Relaxed structures: Fd-3m Ge(100) on Fm-3m LiCl(100)

4 cells of Ge(100) on 5 of LiCl(100), with [01-1] along [01-3]; the film is strained by +0.4% and +0.4% in the plane and −0.4% along its normal. The learned potential PET-MAD placed the film on the substrate, for up to three pairs of terminations. DFT then relaxed up to 6 Å on each side of the interface, with the rest of the substrate held and the rest of the film rigid, and the same atoms of each slab alone.

The interface (Cl40Ge64H8Li40), relaxed in r2SCAN+rVV10:
152
Lattice="3.5939 7.1879 0 -7.1879 3.5939 0 0 0 56" pbc="T T F"
Cl -3.591 3.591 6.581
Cl 0.003 3.591 6.581
Cl -3.591 7.185 6.581
Cl 0.003 7.185 6.581
Cl -3.591 10.779 6.581
Li -1.794 1.8 6.757
Li -5.388 5.394 6.757
Li -1.794 5.394 6.757
Li 1.8 5.394 6.757
Li -1.794 8.988 6.757
Li -7.179 3.6 9.122
Li -3.585 3.6 9.122
Li 0.009 3.6 9.122
Li -3.585 7.194 9.122
Li 0.009 7.194 9.122
Cl -1.797 1.794 9.188
Cl -5.391 5.388 9.188
Cl -1.797 5.388 9.188
Cl 1.797 5.388 9.188
Cl -1.797 8.982 9.188
Cl 0 0 11.707
Li -1.797 1.797 11.707
Cl -3.594 3.594 11.707
Cl 0 3.594 11.707
Li -5.391 5.391 11.707
Li -1.797 5.391 11.707
Li 1.797 5.391 11.707
Cl -3.594 7.188 11.707
Cl 0 7.188 11.707
Li -1.797 8.985 11.707
Li 0 0 14.248
Cl -1.797 1.797 14.248
Li -3.594 3.594 14.248
Li 0 3.594 14.248
Cl -5.391 5.391 14.248
Cl -1.797 5.391 14.248
Cl 1.797 5.391 14.248
Li -3.594 7.188 14.248
Li 0 7.188 14.248
Cl -1.797 8.985 14.248
Cl 0 0 16.789
Li -1.797 1.797 16.789
Cl -3.594 3.594 16.789
Cl 0 3.594 16.789
Li -5.391 5.391 16.789
Li -1.797 5.391 16.789
Li 1.797 5.391 16.789
Cl -3.594 7.188 16.789
Cl 0 7.188 16.789
Li -1.797 8.985 16.789
Li 0 0 19.331
Cl -1.797 1.797 19.331
Li -3.594 3.594 19.331
Li 0 3.594 19.331
Cl -5.391 5.391 19.331
Cl -1.797 5.391 19.331
Cl 1.797 5.391 19.331
Li -3.594 7.188 19.331
Li 0 7.188 19.331
Cl -1.797 8.985 19.331
Cl -3.649 7.176 21.849
Cl -0.01 7.172 21.822
Li -1.804 1.775 21.938
Cl -3.629 3.596 21.871
Cl -0.026 3.556 21.896
Li -5.43 5.381 21.878
Li -1.831 5.381 21.887
Li 1.765 5.371 21.915
Cl 3.587 7.189 21.91
Li -1.82 8.981 21.899
Li -0.055 7.146 24.23
Li -3.634 3.58 24.317
Li -3.64 7.181 24.284
Li -0.106 3.591 24.407
Cl -1.887 5.422 24.356
Cl 1.72 5.351 24.431
Cl -1.778 8.926 24.378
Li -3.6 10.708 24.438
Cl -1.874 1.741 24.498
Cl -5.389 5.396 24.696
Ge -0.59 3.901 27.22
Ge -3.546 9.964 27.234
Ge -5.589 6.416 27.904
Ge 1.465 7.406 27.96
Ge -0.28 5.876 28.745
Ge -3.858 7.962 28.723
Ge -1.962 2.508 28.79
Ge -5.771 4.15 28.811
Ge -2.075 6.92 30.119
Ge -3.865 3.322 30.156
Ge -0.278 1.526 30.344
Ge 1.526 5.109 30.294
Ge -2.981 5.131 31.599
Ge -1.176 8.707 31.6
Ge 0.606 3.336 31.717
Ge 2.418 6.901 31.712
Ge -1.187 4.214 33.076
Ge -4.781 6.011 33.076
Ge 0.61 7.808 33.076
Ge -2.984 9.605 33.076
Ge -2.085 2.417 34.486
Ge -5.679 4.214 34.486
Ge -0.288 6.011 34.486
Ge -3.882 7.808 34.486
Ge -0.288 1.519 35.895
Ge -3.882 3.316 35.895
Ge 1.509 5.113 35.895
Ge -2.085 6.91 35.895
Ge 0.61 3.316 37.305
Ge -2.984 5.113 37.305
Ge 2.407 6.91 37.305
Ge -1.187 8.707 37.305
Ge -1.187 4.214 38.715
Ge -4.781 6.011 38.715
Ge 0.61 7.808 38.715
Ge -2.984 9.605 38.715
Ge -2.085 2.417 40.124
Ge -5.679 4.214 40.124
Ge -0.288 6.011 40.124
Ge -3.882 7.808 40.124
Ge -0.288 1.519 41.534
Ge -3.882 3.316 41.534
Ge 1.509 5.113 41.534
Ge -2.085 6.91 41.534
Ge 0.61 3.316 42.943
Ge -2.984 5.113 42.943
Ge 2.407 6.91 42.943
Ge -1.187 8.707 42.943
Ge -1.184 4.218 44.355
Ge -4.778 6.015 44.355
Ge 0.613 7.811 44.355
Ge -2.981 9.608 44.355
Ge -2.08 2.42 45.77
Ge -5.674 4.217 45.77
Ge -0.283 6.014 45.77
Ge -3.877 7.811 45.77
Ge -0.283 1.524 47.174
Ge -3.876 3.321 47.174
Ge 1.514 5.118 47.174
Ge -2.079 6.914 47.174
Ge 0.611 3.324 48.546
Ge -2.983 5.121 48.546
Ge 2.408 6.918 48.546
Ge -1.186 8.715 48.546
H -0.459 3.866 49.477
H -1.925 4.585 49.495
H -4.053 5.663 49.477
H -5.519 6.382 49.495
H 1.338 7.46 49.477
H -0.128 8.179 49.495
H -2.256 9.257 49.477
H -3.722 9.976 49.495

The strained slab of Fd-3m Ge(100) alone (Ge64H8), relaxed in r2SCAN+rVV10:
72
Lattice="3.5939 7.1879 0 -7.1879 3.5939 0 0 0 35.84" pbc="T T F"
Ge -0.696 3.856 6.742
Ge -3.619 9.811 6.741
Ge -5.739 6.378 7.565
Ge 1.423 7.288 7.566
Ge -2.034 2.421 8.354
Ge -5.877 4.058 8.353
Ge -0.352 5.786 8.353
Ge -3.965 7.881 8.353
Ge -3.956 3.239 9.716
Ge -2.159 6.833 9.716
Ge -0.362 1.442 9.932
Ge 1.435 5.036 9.932
Ge -3.066 5.04 11.19
Ge -1.253 8.626 11.19
Ge 0.525 3.245 11.322
Ge 2.344 6.828 11.322
Ge -1.262 4.137 12.679
Ge -4.856 5.934 12.679
Ge 0.535 7.731 12.679
Ge -3.059 9.527 12.679
Ge -2.16 2.34 14.089
Ge -5.754 4.137 14.089
Ge -0.363 5.934 14.089
Ge -3.957 7.731 14.089
Ge -0.363 1.441 15.498
Ge -3.957 3.238 15.498
Ge 1.434 5.035 15.498
Ge -2.16 6.832 15.498
Ge 0.535 3.238 16.908
Ge -3.059 5.035 16.908
Ge 2.332 6.832 16.908
Ge -1.262 8.629 16.908
Ge -1.262 4.137 18.318
Ge -4.856 5.934 18.318
Ge 0.535 7.731 18.318
Ge -3.059 9.527 18.318
Ge -2.16 2.34 19.727
Ge -5.754 4.137 19.727
Ge -0.363 5.934 19.727
Ge -3.957 7.731 19.727
Ge -0.363 1.441 21.137
Ge -3.957 3.238 21.137
Ge 1.434 5.035 21.137
Ge -2.16 6.832 21.137
Ge 0.535 3.238 22.546
Ge -3.059 5.035 22.546
Ge 2.332 6.832 22.546
Ge -1.262 8.629 22.546
Ge -1.259 4.14 23.958
Ge -4.853 5.937 23.958
Ge 0.538 7.734 23.958
Ge -3.056 9.531 23.958
Ge -2.155 2.343 25.373
Ge -5.749 4.139 25.373
Ge -0.358 5.936 25.373
Ge -3.952 7.734 25.373
Ge -0.358 1.446 26.777
Ge -3.951 3.243 26.777
Ge 1.44 5.04 26.777
Ge -2.154 6.837 26.777
Ge 0.536 3.246 28.149
Ge -3.058 5.043 28.149
Ge 2.333 6.84 28.149
Ge -1.261 8.637 28.149
H -0.534 3.789 29.08
H -2 4.507 29.098
H -4.128 5.586 29.08
H -5.594 6.304 29.098
H 1.263 7.383 29.08
H -0.203 8.101 29.098
H -2.331 9.18 29.08
H -3.797 9.898 29.098
